Relaxed structures from a DFT study of Ni substituting for Sc at the Σ5 (210)[001] symmetric tilt grain boundary in L12 Al3Sc

They can include metastable forms and reference structures, such as a clean host or a free molecule. Learned potentials proposed many of the starting structures, and made any amorphous part.

A slab (Al126NiSc41), relaxed in r2SCAN with the first 24 atoms held:
168
Lattice="12.2598 0 0 0 9.1379 0 0 0 38.92" pbc="T T F"
Al 0.001 6.84 17.536
Al 4.088 6.84 17.536
Al 8.174 6.84 17.536
Al 2.044 8.568 18.208
Al 6.131 8.568 18.208
Al 10.217 8.568 18.208
Sc 0.001 3.914 18.576
Sc 4.088 3.914 18.576
Sc 8.174 3.914 18.576
Al 2.044 6.105 19.265
Al 6.131 6.105 19.265
Al 10.217 6.105 19.265
Al 2.044 1.536 19.653
Al 6.131 1.536 19.653
Al 10.217 1.536 19.653
Sc 0.001 8.483 20.342
Sc 4.088 8.483 20.342
Sc 8.174 8.483 20.342
Al 2.044 3.999 20.71
Al 6.131 3.999 20.71
Al 10.217 3.999 20.71
Al 0.001 2.271 21.382
Al 4.088 2.271 21.382
Al 8.174 2.271 21.382
Al 2.038 7.719 6.491
Al 6.125 7.719 6.491
Al 10.211 7.719 6.491
Sc 4.083 0.463 7.272
Sc 8.169 0.463 7.272
Sc 12.256 0.463 7.272
Al 2.037 5.132 7.479
Al 6.124 5.132 7.479
Al 10.211 5.132 7.479
Al 4.082 6.81 8.112
Al 8.169 6.81 8.112
Al 12.256 6.81 8.112
Al 2.041 2.309 8.267
Al 6.128 2.309 8.267
Al 10.214 2.309 8.267
Al 2.04 8.657 9.119
Al 6.127 8.657 9.119
Al 10.213 8.657 9.119
Sc 4.083 4.129 9.239
Sc 8.17 4.129 9.239
Sc 12.256 4.129 9.238
Al 4.083 1.377 10.037
Al 8.17 1.377 10.037
Al 12.257 1.377 10.037
Al 2.039 5.965 10.127
Al 6.126 5.965 10.127
Al 10.213 5.965 10.127
Al 2.041 3.198 11.014
Al 6.127 3.198 11.014
Al 10.214 3.198 11.014
Sc 4.083 7.788 11.018
Sc 8.17 7.788 11.018
Sc 12.256 7.788 11.018
Al 2.041 0.476 11.906
Al 6.127 0.476 11.906
Al 10.214 0.476 11.906
Al 4.083 5.045 11.952
Al 8.17 5.045 11.952
Al 12.257 5.045 11.952
Sc 4.084 2.299 12.838
Sc 8.171 2.298 12.838
Sc 12.257 2.298 12.838
Al 2.041 6.865 12.859
Al 6.128 6.865 12.859
Al 10.214 6.865 12.859
Al 2.041 4.128 13.799
Al 6.128 4.128 13.799
Al 10.215 4.128 13.799
Al 4.084 8.695 13.765
Al 8.171 8.695 13.765
Al 12.257 8.695 13.765
Al 2.04 1.369 14.644
Al 6.127 1.369 14.644
Al 10.214 1.369 14.644
Sc 4.084 5.964 14.721
Sc 8.171 5.964 14.721
Sc 12.258 5.964 14.721
Al -0.001 3.231 15.618
Al 4.086 3.231 15.619
Al 8.173 3.231 15.619
Al 2.041 7.781 15.587
Al 6.127 7.781 15.587
Al 10.214 7.781 15.586
Sc 0 0.467 16.506
Sc 4.086 0.467 16.506
Sc 8.173 0.467 16.506
Al 2.043 5.036 16.597
Al 6.129 5.036 16.596
Al 10.216 5.036 16.596
Al 2.043 2.369 17.192
Al 6.13 2.369 17.192
Al 10.217 2.369 17.192
Al 2.048 6.943 21.723
Al 6.13 6.943 21.73
Al 10.212 6.943 21.723
Al 2.048 0.47 22.322
Al 6.129 0.471 22.325
Al 10.21 0.469 22.321
Sc 0 5.042 22.404
Sc 4.091 5.039 22.41
Sc 8.169 5.038 22.411
Al 2.046 3.212 23.326
Al 6.127 3.212 23.334
Al 10.209 3.212 23.326
Al -0.001 7.808 23.287
Al 4.088 7.804 23.304
Al 8.171 7.804 23.305
Sc 4.092 1.394 24.209
Sc 8.163 1.395 24.209
Sc 12.258 1.395 24.189
Al 2.048 5.946 24.263
Al 6.127 5.945 24.283
Al 10.207 5.946 24.263
Al 12.257 4.131 25.131
Al 2.047 8.701 25.12
Al 6.128 8.701 25.142
Al 10.207 8.701 25.121
Al 4.09 4.13 25.153
Al 8.164 4.13 25.154
Al 2.049 2.296 26.046
Al 10.207 2.296 26.045
Sc 12.257 6.878 26.043
Al 6.128 2.287 26.078
Sc 4.087 6.876 26.092
Sc 8.168 6.876 26.093
Al 12.256 0.482 26.937
Al 4.095 0.471 27.003
Al 8.158 0.472 27.003
Al 2.048 5.052 26.988
Al 6.128 5.063 27.038
Al 10.207 5.053 26.988
Sc 12.255 3.224 27.848
Sc 4.095 3.219 27.896
Sc 8.158 3.219 27.896
Al 2.027 7.76 27.917
Al 10.227 7.761 27.917
Al 6.127 7.8 27.961
Al 2.041 1.4 28.761
Al 10.211 1.402 28.762
Al 12.257 5.982 28.768
Al 6.127 1.39 28.85
Al 4.068 5.957 28.893
Al 8.184 5.957 28.895
Sc 12.256 8.76 29.644
Al 2.071 4.125 29.712
Al 10.181 4.123 29.714
Al 6.127 4.104 29.806
Sc 3.987 8.69 29.783
Sc 8.266 8.691 29.784
Al 12.256 2.33 30.68
Al 1.821 6.739 30.74
Al 10.433 6.738 30.739
Al 6.126 6.912 30.667
Ni 12.256 4.752 30.807
Al 4.044 2.285 30.867
Al 8.209 2.286 30.866
Al 6.125 0.574 31.459
Al 1.941 0.712 31.451
Al 10.31 0.713 31.452
Sc 4.103 5.084 31.656
Sc 8.15 5.085 31.658
Al 10.466 3.55 32.346
Al 1.783 3.552 32.343
Al 6.127 3.19 32.419

A slab (Al126NiSc41), relaxed in r2SCAN with the first 24 atoms held:
168
Lattice="12.2598 0 0 0 9.1379 0 0 0 38.92" pbc="T T F"
Al 0.001 6.84 17.536
Al 4.088 6.84 17.536
Al 8.174 6.84 17.536
Al 2.044 8.568 18.208
Al 6.131 8.568 18.208
Al 10.217 8.568 18.208
Sc 0.001 3.914 18.576
Sc 4.088 3.914 18.576
Sc 8.174 3.914 18.576
Al 2.044 6.105 19.265
Al 6.131 6.105 19.265
Al 10.217 6.105 19.265
Al 2.044 1.536 19.653
Al 6.131 1.536 19.653
Al 10.217 1.536 19.653
Sc 0.001 8.483 20.342
Sc 4.088 8.483 20.342
Sc 8.174 8.483 20.342
Al 2.044 3.999 20.71
Al 6.131 3.999 20.71
Al 10.217 3.999 20.71
Al 0.001 2.271 21.382
Al 4.088 2.271 21.382
Al 8.174 2.271 21.382
Al 2.04 7.728 6.49
Al 6.127 7.728 6.49
Al 10.213 7.728 6.49
Sc 4.085 0.472 7.271
Sc 8.171 0.472 7.271
Sc 12.258 0.472 7.271
Al 2.039 5.141 7.477
Al 6.126 5.141 7.477
Al 10.213 5.141 7.477
Al 4.085 6.819 8.11
Al 8.171 6.819 8.11
Al 12.258 6.819 8.11
Al 2.043 2.317 8.266
Al 6.13 2.317 8.266
Al 10.216 2.317 8.266
Al 2.042 8.665 9.118
Al 6.128 8.665 9.118
Al 10.215 8.665 9.118
Sc 4.085 4.138 9.237
Sc 8.172 4.138 9.237
Sc 12.258 4.138 9.236
Al 4.085 1.386 10.036
Al 8.172 1.386 10.036
Al 12.258 1.386 10.036
Al 2.041 5.973 10.126
Al 6.128 5.973 10.126
Al 10.214 5.973 10.126
Al 2.042 3.205 11.013
Al 6.129 3.205 11.013
Al 10.215 3.205 11.013
Sc 4.085 7.795 11.016
Sc 8.171 7.795 11.016
Sc 12.258 7.796 11.017
Al 2.042 0.483 11.905
Al 6.129 0.483 11.905
Al 10.216 0.483 11.905
Al 4.085 5.052 11.951
Al 8.171 5.052 11.951
Al 12.258 5.052 11.95
Sc -0.001 2.305 12.836
Sc 4.085 2.305 12.837
Sc 8.172 2.305 12.837
Al 2.043 6.871 12.858
Al 6.129 6.872 12.858
Al 10.216 6.871 12.858
Al 2.042 4.133 13.798
Al 6.129 4.133 13.798
Al 10.216 4.133 13.798
Al 4.085 8.7 13.764
Al 8.171 8.7 13.764
Al 12.258 8.7 13.764
Al 2.041 1.374 14.644
Al 6.128 1.373 14.644
Al 10.215 1.374 14.644
Sc -0.001 5.968 14.72
Sc 4.086 5.968 14.72
Sc 8.172 5.969 14.72
Al 0 3.235 15.618
Al 4.086 3.235 15.618
Al 8.174 3.235 15.618
Al 2.042 7.784 15.586
Al 6.128 7.784 15.585
Al 10.215 7.784 15.586
Sc 0 0.468 16.505
Sc 4.087 0.469 16.506
Sc 8.174 0.469 16.506
Al 2.043 5.039 16.596
Al 6.13 5.04 16.596
Al 10.216 5.038 16.595
Al 2.043 2.371 17.192
Al 6.131 2.372 17.192
Al 10.218 2.371 17.192
Al 2.047 6.944 21.727
Al 6.13 6.94 21.731
Al 10.214 6.944 21.727
Al 2.046 0.47 22.321
Al 6.129 0.466 22.327
Al 10.212 0.469 22.322
Sc 0 5.042 22.412
Sc 4.087 5.039 22.411
Sc 8.173 5.039 22.41
Al 2.047 3.215 23.328
Al 6.128 3.217 23.338
Al 10.208 3.215 23.328
Al -0.001 7.809 23.294
Al 4.089 7.8 23.309
Al 8.17 7.8 23.31
Sc 4.086 1.392 24.206
Sc 8.169 1.392 24.206
Sc 12.258 1.409 24.182
Al 6.128 5.941 24.284
Al 2.046 5.952 24.278
Al 10.209 5.951 24.279
Al 12.258 4.137 25.146
Al 2.033 8.705 25.136
Al 6.128 8.689 25.127
Al 10.224 8.706 25.137
Al 4.09 4.135 25.155
Al 8.165 4.136 25.153
Al 2.047 2.307 26.041
Al 10.208 2.307 26.04
Al 6.127 2.3 26.062
Sc 4.073 6.875 26.11
Sc 8.182 6.876 26.111
Sc 12.258 6.863 26.051
Al 12.258 0.488 26.912
Al 4.069 0.475 26.976
Al 8.183 0.475 26.976
Al 6.128 5.044 27.019
Al 2.026 5.073 27.024
Al 10.229 5.074 27.025
Sc 4.075 3.231 27.894
Sc 8.177 3.23 27.894
Sc 12.257 3.225 27.858
Al 6.127 7.743 27.926
Al 1.907 7.831 28.014
Al 10.348 7.832 28.014
Al 2.069 1.41 28.73
Al 10.185 1.409 28.729
Al 6.127 1.385 28.798
Al 4.065 5.931 28.91
Al 8.189 5.931 28.91
Al 12.257 6.003 28.923
Ni 12.257 0.304 29.296
Sc 4.089 8.654 29.696
Sc 8.165 8.654 29.695
Al 6.126 4.048 29.814
Al 2.031 4.088 29.779
Al 10.222 4.087 29.778
Al 1.956 6.861 30.636
Al 10.297 6.857 30.637
Al 12.255 2.282 30.677
Al 6.127 6.817 30.683
Al 4.045 2.171 30.796
Al 8.209 2.171 30.793
Al 1.773 0.378 31.219
Al 10.476 0.377 31.217
Al 6.124 0.529 31.429
Sc 8.222 4.939 31.647
Sc 4.029 4.938 31.651
Sc 12.255 4.954 31.667
Al 1.982 3.008 32.367
Al 10.267 3.008 32.367
Al 6.128 3.098 32.42
